Relaxed point defects in Ga2SiS (I-42d)

Each is one defect in a periodic cell, named by the atoms that it adds and removes. Nearby atoms may have rearranged, and its site needn't be the most stable one. Unless it was free, the lattice is the bulk crystal's, which may come from another functional.

Mn in place of one Ga atom (Ga23MnS12Si12, charge -3, atomic moments summing to 3.4 μB), loosely relaxed in r2SCAN:
48
Lattice="2.7675 -8.3025 -5.6187 2.7675 8.3025 -5.6187 8.3025 -2.7675 5.6187" pbc="T T T"
Si 5.494 -2.699 -8.462
S 8.36 -0.068 -8.328
Ga 4.116 -4.025 -7.072
Ga 6.904 -1.466 -6.998
Ga 4.161 1.51 -7.044
S 5.637 -5.415 -5.776
Si 8.318 -2.765 -5.611
S 5.507 -0.009 -5.587
S 11.067 -0.031 -5.619
Si 2.775 2.804 -5.626
S 5.515 5.586 -5.558
Si 2.84 -8.06 -5.445
Ga 12.54 -4.034 -4.263
Mn 4.534 -6.85 -4.237
Ga 7.015 -4.142 -4.208
Ga 4.047 -1.401 -4.191
Ga 9.613 -1.364 -4.213
Ga 6.992 1.386 -4.236
Ga 4.076 4.224 -4.218
Si 2.806 -5.748 -2.993
Si 8.287 -5.57 -2.806
S 5.524 -2.793 -2.838
S 11.02 -2.758 -2.785
Si 2.728 -0.023 -2.771
Si 8.264 -0.012 -2.807
S 11.012 2.739 -2.842
S 5.543 2.783 -2.841
Ga 4.013 -4.356 -1.504
Ga 9.702 -9.82 -1.369
Ga 6.908 -6.903 -1.385
Ga 9.671 -4.241 -1.397
Ga 6.874 -1.338 -1.407
Ga 4.133 1.323 -1.425
Ga 9.669 1.319 -1.429
Ga 6.922 4.22 -1.415
Ga 1.292 -1.204 -1.253
Si 5.498 -5.547 -0.07
Si 11.031 -5.567 0.024
S 8.293 -2.78 0.003
Si 5.497 -0.011 0.006
S 8.287 2.762 -0.018
Ga 6.81 -4.211 1.386
Ga 9.789 -1.378 1.399
Ga 6.849 1.376 1.383
Ga 9.74 -6.992 1.458
Ga 4.205 -1.403 1.454
Si 5.562 -2.794 2.803
S 8.299 0.01 2.775

Mn in place of one Ga atom (Ga23MnS12Si12, charge -1, atomic moments summing to 4.3 μB), loosely relaxed in r2SCAN:
48
Lattice="2.7675 -8.3025 -5.6187 2.7675 8.3025 -5.6187 8.3025 -2.7675 5.6187" pbc="T T T"
Si 5.511 -2.743 -8.453
Si 5.546 2.663 -8.514
S 8.364 -0.086 -8.35
Ga 4.132 -4.067 -7.058
Ga 6.897 -1.468 -7.005
Ga 4.138 1.466 -7.041
S 5.609 -5.449 -5.717
Si 8.307 -2.76 -5.609
S 5.522 -0.004 -5.608
S 11.065 -0.01 -5.604
S 5.524 5.556 -5.604
Si 2.792 -8.18 -5.523
Mn 4.424 -6.896 -4.208
Ga 6.995 -4.142 -4.208
Ga 12.515 -4.096 -4.236
Ga 4.067 -1.39 -4.215
Ga 9.619 -1.368 -4.213
Ga 6.98 1.386 -4.227
Ga 4.078 4.183 -4.229
Si 8.281 -5.564 -2.804
S 5.515 -2.779 -2.823
S 11.021 -2.771 -2.799
Si 2.746 -0.008 -2.801
Si 8.281 -0.004 -2.805
S 5.532 2.784 -2.837
S 11.049 2.762 -2.818
Si 8.326 5.507 -2.807
Ga 4.077 -4.265 -1.451
Ga 9.695 -9.777 -1.389
Ga 6.917 -6.902 -1.382
Ga 9.655 -4.223 -1.399
Ga 6.889 -1.332 -1.406
Ga 4.148 1.346 -1.437
Ga 9.675 1.33 -1.417
Ga 6.911 4.216 -1.408
Ga 1.328 -1.262 -1.338
Si 5.516 -5.534 -0.032
Si 11.048 -5.544 -0.001
S 8.29 -2.766 0.002
Si 5.51 0.008 -0.008
Si 11.062 0.016 -0.009
S 8.299 2.775 -0.009
Ga 9.753 -6.94 1.437
Ga 6.849 -4.179 1.391
Ga 4.23 -1.412 1.419
Ga 9.752 -1.372 1.406
Ga 6.852 1.39 1.386
S 8.285 0.008 2.789

Mn in place of one Ga atom (Ga23MnS12Si12, charge +1, atomic moments summing to 3.2 μB), relaxed in r2SCAN:
48
Lattice="2.7675 -8.3025 -5.6187 2.7675 8.3025 -5.6187 8.3025 -2.7675 5.6187" pbc="T T T"
Si 5.529 -2.768 -8.457
Si 5.509 2.631 -8.501
S 8.286 -0.102 -8.342
Ga 4.092 -4.054 -7.095
Ga 6.873 -1.521 -6.964
Ga 4.14 1.375 -7.02
S 5.508 -5.466 -5.717
Si 8.3 -2.808 -5.582
S 5.527 -0.024 -5.603
S 11.047 -0.007 -5.587
Si 2.784 2.779 -5.64
Si 2.758 -8.161 -5.521
Mn 4.434 -6.916 -4.196
Ga 6.933 -4.167 -4.197
Ga 12.515 -4.11 -4.198
Ga 4.053 -1.394 -4.223
Ga 9.604 -1.397 -4.187
Ga 6.977 1.383 -4.221
Ga 4.105 4.165 -4.241
Si 8.27 -5.558 -2.811
S 5.496 -2.768 -2.825
S 11.03 -2.791 -2.797
Si 2.757 0.018 -2.819
Si 8.295 0.01 -2.797
S 5.55 2.801 -2.836
Ga 4.146 -4.269 -1.474
Ga 4.16 1.362 -1.468
Ga 9.684 -9.676 -1.399
Ga 6.932 -6.901 -1.382
Ga 9.626 -4.213 -1.397
Ga 6.895 -1.313 -1.403
Ga 9.706 1.345 -1.422
Ga 6.933 4.216 -1.394
Ga 1.404 -1.247 -1.333
Si 5.533 -5.542 -0.017
Si 11.038 -5.53 -0.023
S 2.786 -2.77 -0.015
S 8.27 -2.761 0.002
Si 5.508 0.035 -0.021
S 8.329 2.781 0.002
Ga 9.766 -6.932 1.392
Ga 6.868 -4.17 1.4
Ga 4.232 -1.379 1.396
Ga 9.739 -1.38 1.376
Ga 6.851 1.41 1.376
S 8.34 -5.502 2.844
Si 5.572 -2.771 2.828
S 8.279 0.016 2.774

Co in place of one Ga atom (CoGa23S12Si12, atomic moments summing to 1.9 μB), relaxed in r2SCAN:
48
Lattice="2.7675 -8.3025 -5.6187 2.7675 8.3025 -5.6187 8.3025 -2.7675 5.6187" pbc="T T T"
Si 5.519 2.545 -8.597
Si 5.526 -2.761 -8.435
S 8.278 -0.009 -8.442
Ga 4.153 -4.098 -7.021
Ga 6.916 -1.45 -7.026
Ga 4.128 1.414 -7.04
S 5.512 -5.556 -5.62
Si 8.293 -2.779 -5.618
S 5.517 -0.01 -5.618
S 11.027 0.006 -5.628
Si 2.762 -8.098 -5.433
Co 4.311 -6.925 -4.209
Ga 6.96 -4.18 -4.234
Ga 12.503 -4.107 -4.184
Ga 4.065 -1.399 -4.207
Ga 9.596 -1.38 -4.21
Ga 6.964 1.384 -4.226
Ga 4.09 4.183 -4.24
Si 8.287 -5.548 -2.81
S 5.516 -2.789 -2.832
S 11.01 -2.779 -2.786
Si 2.776 0.016 -2.793
Si 8.293 0.015 -2.804
S 5.536 2.796 -2.831
Ga 4.153 -4.332 -1.529
Ga 9.684 -9.721 -1.379
Ga 6.897 -6.888 -1.426
Ga 9.656 -4.234 -1.389
Ga 6.907 -1.329 -1.41
Ga 4.165 1.358 -1.415
Ga 9.704 1.354 -1.424
Ga 6.926 4.224 -1.41
Ga 1.41 -1.197 -1.274
Si 11.054 -5.554 0.005
Si 5.532 -5.544 -0.022
S 2.775 -2.783 -0.037
S 8.299 -2.769 0
Si 5.537 0.012 -0.017
Si 11.076 0.017 -0.016
S 8.322 2.785 -0.003
Ga 9.742 -6.959 1.402
Ga 6.857 -4.153 1.399
Ga 4.216 -1.369 1.398
Ga 9.761 -1.38 1.403
Ga 6.863 1.393 1.401
Si 5.558 -2.758 2.81
S 8.301 0.011 2.803
S 8.34 -5.481 2.859

Co in place of one Ga atom (CoGa23S12Si12, charge +2, atomic moments summing to 1.8 μB), relaxed in r2SCAN:
48
Lattice="2.7675 -8.3025 -5.6187 2.7675 8.3025 -5.6187 8.3025 -2.7675 5.6187" pbc="T T T"
Si 5.535 2.596 -8.559
S 8.215 0 -8.459
Si 5.547 -2.791 -8.428
Ga 4.145 -4.106 -7.048
Ga 6.888 -1.462 -7.015
Ga 4.155 1.357 -7.047
Si 2.809 2.783 -5.652
S 5.44 -5.58 -5.572
Si 8.291 -2.813 -5.607
S 5.53 -0.026 -5.604
S 11.024 0.007 -5.601
Si 2.797 -8.126 -5.463
Ga 4.125 4.162 -4.25
Co 4.265 -6.917 -4.189
Ga 6.903 -4.165 -4.225
Ga 12.519 -4.111 -4.179
Ga 4.062 -1.405 -4.222
Ga 9.601 -1.413 -4.208
Ga 6.966 1.389 -4.228
Si 8.284 -5.543 -2.828
S 5.498 -2.773 -2.817
S 11.027 -2.8 -2.784
Si 2.762 0.024 -2.815
Si 8.297 0.013 -2.806
S 5.544 2.79 -2.814
Ga 4.155 -4.283 -1.489
Ga 9.69 -9.667 -1.377
Ga 6.9 -6.879 -1.433
Ga 9.621 -4.226 -1.389
Ga 6.916 -1.324 -1.418
Ga 4.145 1.344 -1.432
Ga 9.709 1.344 -1.435
Ga 6.947 4.209 -1.411
Ga 1.425 -1.242 -1.323
Si 11.055 -5.552 -0.01
Si 5.537 -5.541 -0.007
S 2.794 -2.771 -0.021
S 8.283 -2.764 0.007
Si 5.542 0.031 -0.01
S 8.352 2.785 0.005
Ga 9.726 -6.922 1.386
Ga 6.863 -4.151 1.404
Ga 9.756 -1.372 1.36
Ga 4.218 -1.342 1.399
Ga 6.89 1.405 1.383
Si 5.568 -2.741 2.839
S 8.305 0.02 2.789
S 8.344 -5.49 2.865

Co in place of one Ga atom (CoGa23S12Si12, charge -2, atomic moments summing to 1.7 μB), relaxed in r2SCAN:
48
Lattice="2.7675 -8.3025 -5.6187 2.7675 8.3025 -5.6187 8.3025 -2.7675 5.6187" pbc="T T T"
Si 5.51 -2.717 -8.451
S 8.259 -0.018 -8.404
Ga 4.135 -4.059 -7.061
Ga 4.19 1.519 -7.089
Ga 6.929 -1.452 -7.02
S 5.521 -5.482 -5.688
Si 8.297 -2.781 -5.601
S 5.517 -0.003 -5.61
S 11.05 -0.016 -5.619
Si 2.782 2.785 -5.639
Si 2.914 -8.04 -5.387
Ga 12.561 -4.038 -4.261
Co 4.491 -6.883 -4.229
Ga 6.952 -4.184 -4.235
Ga 4.056 -1.392 -4.213
Ga 9.611 -1.38 -4.209
Ga 6.976 1.382 -4.229
Ga 4.08 4.212 -4.235
Si 2.904 -5.79 -3.037
Si 8.268 -5.57 -2.805
S 5.498 -2.792 -2.833
S 11.016 -2.766 -2.788
Si 2.739 -0.019 -2.78
Si 8.276 -0.009 -2.796
S 5.525 2.789 -2.834
Ga 4.033 -4.33 -1.506
Ga 6.874 -6.924 -1.411
Ga 9.656 -4.236 -1.401
Ga 6.863 -1.334 -1.406
Ga 9.693 1.336 -1.43
Ga 4.109 1.363 -1.405
Ga 6.92 4.22 -1.408
Ga 9.732 -9.832 -1.325
Ga 1.303 -1.214 -1.264
Si 11.032 -5.569 0.013
Si 5.503 -5.535 -0.049
S 8.286 -2.767 -0.002
S 2.772 -2.743 0.021
Si 5.489 0.007 0.003
S 8.312 2.779 -0.015
Ga 6.83 -4.188 1.395
Ga 9.771 -1.373 1.406
Ga 6.857 1.388 1.386
Ga 9.783 -7.012 1.467
Ga 4.187 -1.369 1.464
S 8.292 -5.531 2.804
Si 5.563 -2.772 2.818
S 8.283 0.002 2.783

Co in place of one Ga atom (CoGa23S12Si12, charge -4), loosely relaxed in r2SCAN:
48
Lattice="2.7675 -8.3025 -5.6187 2.7675 8.3025 -5.6187 8.3025 -2.7675 5.6187" pbc="T T T"
Si 5.523 -2.698 -8.459
Ga 6.978 -1.387 -7.096
Ga 4.213 1.55 -7.116
Ga 4.206 -4.061 -7.003
Si 8.316 -2.745 -5.663
S 11.064 -0.041 -5.657
S 5.477 -5.532 -5.562
S 5.529 -0.007 -5.596
Si 2.803 2.812 -5.647
Si 2.976 -7.876 -5.292
Ga 6.972 -4.168 -4.302
Ga 12.621 -3.991 -4.311
Co 4.487 -6.858 -4.204
Ga 4.046 -1.381 -4.181
Ga 9.624 -1.378 -4.24
Ga 6.993 1.399 -4.25
Ga 4.108 4.244 -4.241
Si 2.93 -5.847 -3.119
S 5.496 -8.239 -2.898
S 11.021 2.692 -2.891
S 5.553 2.809 -2.861
Si 8.269 -5.545 -2.842
S 5.518 -2.809 -2.849
S 11.018 -2.748 -2.789
Si 8.268 -0.021 -2.824
Si 2.717 -0.013 -2.728
Ga 6.856 -6.929 -1.487
Ga 3.991 -4.364 -1.537
Ga 9.661 -4.235 -1.416
Ga 6.845 -1.325 -1.424
Ga 9.673 1.314 -1.445
Ga 6.941 4.217 -1.434
Ga 9.775 -9.877 -1.309
Ga 4.04 1.389 -1.321
Ga 1.239 -1.17 -1.182
Si 5.51 -5.548 -0.102
Si 11.043 -5.557 0.013
S 8.29 -2.754 -0.012
Si 5.484 0.011 0.011
S 8.315 2.769 -0.03
S 2.78 -2.681 0.056
Ga 9.768 -7.041 1.439
Ga 6.826 -4.221 1.361
Ga 9.815 -1.357 1.414
Ga 6.872 1.383 1.385
Ga 4.223 -1.36 1.513
Si 5.613 -2.798 2.824
S 8.328 0.027 2.784

Co in place of one Ga atom (CoGa23S12Si12, charge -3, atomic moments summing to 1 μB), loosely relaxed in r2SCAN:
48
Lattice="2.7675 -8.3025 -5.6187 2.7675 8.3025 -5.6187 8.3025 -2.7675 5.6187" pbc="T T T"
Si 5.511 -2.715 -8.446
S 8.228 0.039 -8.426
Ga 4.208 1.536 -7.103
Ga 4.178 -4.071 -7.022
Ga 6.954 -1.436 -7.047
S 5.52 -5.505 -5.607
Si 8.318 -2.753 -5.615
S 5.519 -0.01 -5.603
S 11.077 -0.028 -5.636
Si 2.79 2.797 -5.644
Si 2.94 -8.006 -5.364
Co 4.471 -6.918 -4.253
Ga 6.968 -4.165 -4.26
Ga 12.584 -4.032 -4.279
Ga 4.055 -1.389 -4.187
Ga 9.638 -1.368 -4.223
Ga 6.976 1.379 -4.229
Ga 4.085 4.232 -4.237
Si 2.941 -5.814 -3.07
S 11.036 2.732 -2.857
Si 8.252 -5.567 -2.816
S 5.496 -2.806 -2.83
S 11.02 -2.768 -2.782
Si 2.721 -0.024 -2.753
Si 8.273 -0.026 -2.802
S 5.525 2.799 -2.83
Ga 4.002 -4.356 -1.5
Ga 6.837 -6.921 -1.433
Ga 9.658 -4.25 -1.408
Ga 6.848 -1.345 -1.414
Ga 9.684 1.326 -1.44
Ga 4.083 1.363 -1.375
Ga 6.924 4.226 -1.414
Ga 9.75 -9.854 -1.314
Ga 1.261 -1.21 -1.24
Si 5.493 -5.536 -0.053
Si 11.045 -5.565 0.019
S 8.289 -2.765 -0.004
S 2.747 -2.692 0.048
Si 5.479 -0.005 0.014
S 8.305 2.764 -0.029
Ga 9.791 -7.034 1.45
Ga 6.817 -4.191 1.383
Ga 9.787 -1.369 1.409
Ga 6.855 1.383 1.388
Ga 4.158 -1.357 1.496
Si 5.566 -2.768 2.822
S 8.304 0.006 2.78

Co in place of one Ga atom (CoGa23S12Si12, charge -1, atomic moments summing to 2.5 μB), loosely relaxed in r2SCAN:
48
Lattice="2.7675 -8.3025 -5.6187 2.7675 8.3025 -5.6187 8.3025 -2.7675 5.6187" pbc="T T T"
Si 5.522 -2.755 -8.436
S 8.283 -0.003 -8.434
Ga 4.153 1.472 -7.054
Ga 4.157 -4.092 -7.016
Ga 6.925 -1.447 -7.032
S 5.524 -5.54 -5.625
Si 8.297 -2.773 -5.617
S 5.526 0.001 -5.623
Si 2.828 -8.175 -5.49
Co 4.29 -6.911 -4.206
Ga 6.96 -4.173 -4.235
Ga 12.528 -4.111 -4.232
Ga 4.071 -1.385 -4.212
Ga 9.62 -1.374 -4.227
Ga 6.98 1.388 -4.233
Ga 4.09 4.187 -4.233
Si 2.82 -5.664 -2.92
Si 8.29 -5.542 -2.807
S 5.509 -2.784 -2.825
S 11.038 -2.764 -2.806
Si 2.76 -0.005 -2.786
Si 8.292 -0.002 -2.812
S 5.531 2.778 -2.83
Ga 4.083 -4.271 -1.454
Ga 9.706 -9.789 -1.365
Ga 6.896 -6.893 -1.423
Ga 9.679 -4.225 -1.399
Ga 6.896 -1.333 -1.415
Ga 4.14 1.348 -1.397
Ga 9.689 1.336 -1.423
Ga 6.919 4.22 -1.416
Ga 1.336 -1.257 -1.332
S 8.296 -8.302 -0.01
Si 11.054 -5.555 0.012
Si 5.524 -5.529 -0.038
S 8.302 -2.768 -0.005
S 2.766 -2.739 0.003
Si 5.527 0.001 -0.005
Si 11.071 0.014 -0.009
S 8.299 2.767 -0.012
Ga 9.759 -6.959 1.442
Ga 6.844 -4.159 1.39
Ga 4.201 -1.363 1.43
Ga 9.761 -1.377 1.413
Ga 6.857 1.385 1.403
S 8.293 -5.525 2.803
Si 5.549 -2.763 2.806
S 8.295 0 2.811

Co in place of one Ga atom (CoGa23S12Si12, charge +1, atomic moments summing to 1.2 μB), loosely relaxed in r2SCAN:
48
Lattice="2.7675 -8.3025 -5.6187 2.7675 8.3025 -5.6187 8.3025 -2.7675 5.6187" pbc="T T T"
S 8.207 -0.008 -8.46
Si 5.532 2.57 -8.537
Si 5.533 -2.802 -8.422
Ga 4.127 -4.108 -7.028
Ga 6.901 -1.49 -7.005
Ga 4.15 1.352 -7.02
S 5.429 -5.585 -5.584
Si 8.275 -2.812 -5.589
S 5.531 -0.042 -5.602
S 11.025 -0.01 -5.594
Si 8.294 2.747 -5.611
Si 2.797 2.768 -5.637
Si 2.779 -8.147 -5.453
Co 4.264 -6.931 -4.188
Ga 6.9 -4.189 -4.201
Ga 12.508 -4.14 -4.157
Ga 4.058 -1.404 -4.208
Ga 9.593 -1.417 -4.181
Ga 6.959 1.367 -4.203
Ga 4.112 4.157 -4.232
Si 8.269 -5.548 -2.81
S 5.489 -2.779 -2.807
S 11.024 -2.8 -2.779
Si 2.764 0.018 -2.802
Si 8.3 0.003 -2.788
S 5.54 2.786 -2.812
Si 8.322 5.54 -2.764
Ga 4.155 -4.296 -1.476
Ga 9.687 -9.687 -1.367
Ga 6.896 -6.889 -1.411
Ga 9.624 -4.237 -1.371
Ga 6.899 -1.317 -1.396
Ga 4.146 1.342 -1.415
Ga 9.713 1.339 -1.412
Ga 6.922 4.205 -1.378
Ga 1.419 -1.246 -1.317
Si 11.048 -5.548 -0.003
S 2.788 -2.78 -0.018
S 8.273 -2.766 0.015
Si 5.526 0.022 0.002
S 8.332 2.774 0.008
Ga 9.756 -6.95 1.391
Ga 6.852 -4.158 1.413
Ga 4.212 -1.356 1.412
Ga 9.746 -1.384 1.388
Ga 6.861 1.402 1.405
S 8.284 0.006 2.809
S 8.343 -5.498 2.866

Cr in place of one Ga atom (CrGa23S12Si12, charge +3, atomic moments summing to 2.1 μB), loosely relaxed in r2SCAN:
48
Lattice="2.7675 -8.3025 -5.6187 2.7675 8.3025 -5.6187 8.3025 -2.7675 5.6187" pbc="T T T"
Si 5.553 -2.787 -8.454
S 8.293 -0.074 -8.384
Ga 4.093 -4.076 -7.095
Ga 4.134 1.364 -7.066
Ga 6.839 -1.476 -6.989
Si 2.802 2.791 -5.661
S 5.498 -5.516 -5.631
Si 8.288 -2.818 -5.605
S 5.518 -0.013 -5.61
S 11.032 0.003 -5.572
Si 2.833 -8.17 -5.479
Ga 4.131 4.157 -4.267
Ga 6.928 -4.144 -4.197
Ga 12.482 -4.108 -4.202
Ga 4.067 -1.402 -4.215
Ga 9.587 -1.411 -4.214
Ga 6.962 1.397 -4.245
Cr 4.388 -6.894 -4.15
Si 2.765 -5.614 -2.914
Si 8.281 -5.568 -2.808
S 5.524 -2.762 -2.806
S 11.013 -2.803 -2.783
Si 2.754 0.013 -2.816
Si 8.277 0.02 -2.806
S 5.535 2.789 -2.825
Ga 4.141 -4.238 -1.467
Ga 4.166 1.33 -1.468
Ga 9.681 -9.702 -1.373
Ga 6.917 -6.892 -1.39
Ga 9.611 -4.224 -1.391
Ga 6.927 -1.34 -1.417
Ga 9.681 1.345 -1.437
Ga 6.927 4.196 -1.425
Ga 1.405 -1.267 -1.345
Si 11.054 -5.552 0.008
Si 5.529 -5.524 -0.006
S 2.796 -2.766 -0.015
S 8.297 -2.758 0.005
Si 5.54 0.032 -0.008
S 8.332 2.785 0.006
Ga 9.676 -6.885 1.415
Ga 6.872 -4.15 1.393
Ga 4.244 -1.396 1.381
Ga 9.765 -1.369 1.357
Ga 6.889 1.39 1.38
Si 5.568 -2.771 2.839
S 8.303 0.009 2.779
S 8.301 -5.491 2.853

Cr in place of one Ga atom (CrGa23S12Si12, charge +1, atomic moments summing to 2 μB), loosely relaxed in r2SCAN:
48
Lattice="2.7675 -8.3025 -5.6187 2.7675 8.3025 -5.6187 8.3025 -2.7675 5.6187" pbc="T T T"
Si 5.531 -2.787 -8.453
S 8.284 -0.068 -8.403
Ga 4.087 -4.076 -7.069
Ga 6.863 -1.505 -6.98
Ga 4.14 1.391 -7.047
Si 2.79 2.782 -5.66
S 5.488 -5.516 -5.643
Si 8.288 -2.802 -5.605
S 5.533 -0.014 -5.625
S 11.042 -0.014 -5.59
Si 2.797 -8.187 -5.505
Cr 4.365 -6.916 -4.178
Ga 6.949 -4.159 -4.182
Ga 12.496 -4.136 -4.19
Ga 4.077 -1.384 -4.217
Ga 9.594 -1.398 -4.197
Ga 6.975 1.383 -4.223
Ga 4.102 4.152 -4.24
Si 2.775 -5.626 -2.905
Si 8.283 -5.558 -2.804
S 5.52 -2.757 -2.819
S 11.034 -2.786 -2.804
Si 2.765 0.013 -2.822
Si 8.291 0.007 -2.809
S 5.537 2.781 -2.834
Si 8.326 5.52 -2.785
Ga 4.151 -4.241 -1.456
Ga 9.689 -9.705 -1.391
Ga 6.924 -6.875 -1.375
Ga 9.636 -4.213 -1.387
Ga 1.403 -1.258 -1.352
Ga 6.902 -1.309 -1.403
Ga 4.163 1.332 -1.449
Ga 9.691 1.335 -1.424
Ga 6.907 4.202 -1.406
Si 5.526 -5.524 -0.004
Si 11.057 -5.521 -0.012
S 2.779 -2.775 -0.013
S 8.293 -2.746 -0.003
Si 5.527 0.032 -0.01
S 8.324 2.785 -0.011
Ga 9.727 -6.906 1.391
Ga 6.875 -4.146 1.39
Ga 4.237 -1.395 1.383
Ga 9.761 -1.375 1.379
Ga 6.861 1.41 1.388
S 8.313 -5.502 2.839
S 8.289 0.01 2.781

Cr in place of one Ga atom (CrGa23S12Si12, charge -1, atomic moments summing to 3.2 μB), loosely relaxed in r2SCAN:
48
Lattice="2.7675 -8.3025 -5.6187 2.7675 8.3025 -5.6187 8.3025 -2.7675 5.6187" pbc="T T T"
Si 5.563 2.548 -8.586
Si 5.506 -2.727 -8.463
S 8.364 -0.11 -8.291
Ga 4.118 -4.059 -7.083
Ga 6.89 -1.489 -6.981
Ga 4.14 1.446 -7.049
S 5.602 -5.424 -5.752
Si 8.301 -2.774 -5.584
S 5.516 -0.014 -5.597
S 11.056 -0.013 -5.585
Si 2.782 -8.091 -5.464
Cr 4.548 -6.93 -4.218
Ga 6.982 -4.164 -4.207
Ga 12.512 -4.066 -4.233
Ga 4.058 -1.394 -4.211
Ga 9.602 -1.368 -4.197
Ga 6.976 1.389 -4.23
Ga 4.074 4.191 -4.235
Si 8.274 -5.575 -2.802
S 5.51 -2.787 -2.825
S 11.001 -2.773 -2.783
Si 2.747 0.004 -2.802
Si 8.273 0.01 -2.796
S 5.537 2.801 -2.846
S 11.072 2.78 -2.787
Ga 4.094 -4.32 -1.493
Ga 4.153 1.376 -1.457
Ga 9.684 -9.76 -1.389
Ga 6.926 -6.917 -1.377
Ga 9.635 -4.226 -1.392
Ga 6.867 -1.32 -1.403
Ga 9.678 1.34 -1.412
Ga 6.907 4.228 -1.402
Ga 1.332 -1.218 -1.302
Si 5.533 -5.543 -0.03
Si 11.043 -5.545 -0.007
S 2.757 -2.774 -0.019
S 8.275 -2.757 -0.002
Si 5.486 0.027 -0.012
Si 11.074 0.017 -0.02
S 8.302 2.786 -0.008
Ga 9.781 -6.969 1.433
Ga 6.852 -4.177 1.401
Ga 4.212 -1.409 1.414
Ga 9.753 -1.372 1.39
Ga 6.851 1.394 1.381
Si 5.555 -2.786 2.81
S 8.283 0.009 2.768

Cr in place of one Ga atom (CrGa23S12Si12, charge -3, atomic moments summing to 3.4 μB), loosely relaxed in r2SCAN:
48
Lattice="2.7675 -8.3025 -5.6187 2.7675 8.3025 -5.6187 8.3025 -2.7675 5.6187" pbc="T T T"
Si 5.508 -2.698 -8.476
S 8.381 -0.136 -8.289
Ga 4.122 -4.015 -7.093
Ga 4.141 1.525 -7.065
Ga 6.904 -1.503 -6.972
S 5.623 -5.383 -5.802
Si 8.266 2.751 -5.667
Si 8.315 -2.78 -5.574
S 5.508 -0.006 -5.605
S 11.07 -0.015 -5.606
Si 2.769 2.799 -5.62
Si 2.827 -8.058 -5.428
Ga 12.542 -4.041 -4.257
Cr 4.631 -6.876 -4.214
Ga 6.98 -4.166 -4.205
Ga 4.032 -1.391 -4.213
Ga 9.611 -1.353 -4.209
Ga 6.979 1.388 -4.227
Ga 4.082 4.227 -4.24
Si 2.813 -5.737 -2.987
S 5.538 2.807 -2.853
Si 8.268 -5.587 -2.808
S 5.493 -2.793 -2.836
S 11.006 -2.761 -2.787
Si 2.731 -0.015 -2.78
Si 8.256 -0.009 -2.802
S 11.033 2.728 -2.842
Ga 4.03 -4.366 -1.491
Ga 9.7 -9.835 -1.37
Ga 6.889 -6.918 -1.397
Ga 9.649 -4.247 -1.407
Ga 6.853 -1.322 -1.406
Ga 4.11 1.342 -1.412
Ga 9.674 1.31 -1.429
Ga 6.913 4.238 -1.41
Ga 1.303 -1.174 -1.254
Si 11.024 -5.563 0.008
S 8.287 -2.774 -0.008
S 2.758 -2.71 0.03
Si 5.489 0.012 0.009
S 8.305 2.78 -0.021
Ga 6.834 -4.224 1.388
Ga 9.78 -1.375 1.403
Ga 6.855 1.386 1.383
Ga 9.758 -6.986 1.453
Ga 4.234 -1.408 1.451
Si 5.576 -2.816 2.8
S 8.285 0.012 2.782

Cr in place of one Ga atom (CrGa23S12Si12, charge -2, atomic moments summing to 3.7 μB), loosely relaxed in r2SCAN:
48
Lattice="2.7675 -8.3025 -5.6187 2.7675 8.3025 -5.6187 8.3025 -2.7675 5.6187" pbc="T T T"
Si 5.501 -2.716 -8.466
S 8.378 -0.127 -8.313
Ga 4.118 -4.045 -7.083
Ga 4.153 1.496 -7.063
Ga 6.902 -1.483 -6.993
S 5.613 -5.403 -5.776
Si 8.304 -2.771 -5.588
S 5.513 -0.007 -5.601
S 11.069 -0.024 -5.603
Si 2.842 -8.081 -5.453
Ga 12.538 -4.047 -4.26
Cr 4.596 -6.878 -4.205
Ga 6.973 -4.163 -4.213
Ga 4.052 -1.391 -4.208
Ga 9.616 -1.364 -4.213
Ga 6.977 1.389 -4.231
Ga 4.077 4.206 -4.233
Si 2.821 -5.712 -2.965
S 5.536 2.798 -2.852
Si 8.261 -5.577 -2.806
S 5.504 -2.792 -2.826
S 11.009 -2.768 -2.79
Si 2.729 -0.012 -2.786
Si 8.267 -0.006 -2.803
S 11.043 2.742 -2.829
Si 8.34 5.495 -2.802
Ga 4.045 -4.316 -1.475
Ga 9.714 -9.808 -1.372
Ga 6.898 -6.929 -1.391
Ga 9.638 -4.231 -1.399
Ga 6.859 -1.324 -1.406
Ga 9.67 1.327 -1.42
Ga 4.12 1.362 -1.43
Ga 6.909 4.222 -1.406
Ga 1.3 -1.222 -1.282
Si 11.036 -5.55 0.001
Si 5.514 -5.545 -0.047
S 8.272 -2.763 -0.001
S 2.76 -2.731 0.025
Si 5.484 0.016 -0.001
Si 11.068 0.022 -0.011
S 8.298 2.778 -0.009
Ga 6.841 -4.205 1.395
Ga 4.231 -1.416 1.443
Ga 9.76 -1.373 1.401
Ga 6.848 1.39 1.383
Ga 9.762 -6.97 1.451
S 8.279 0.007 2.774
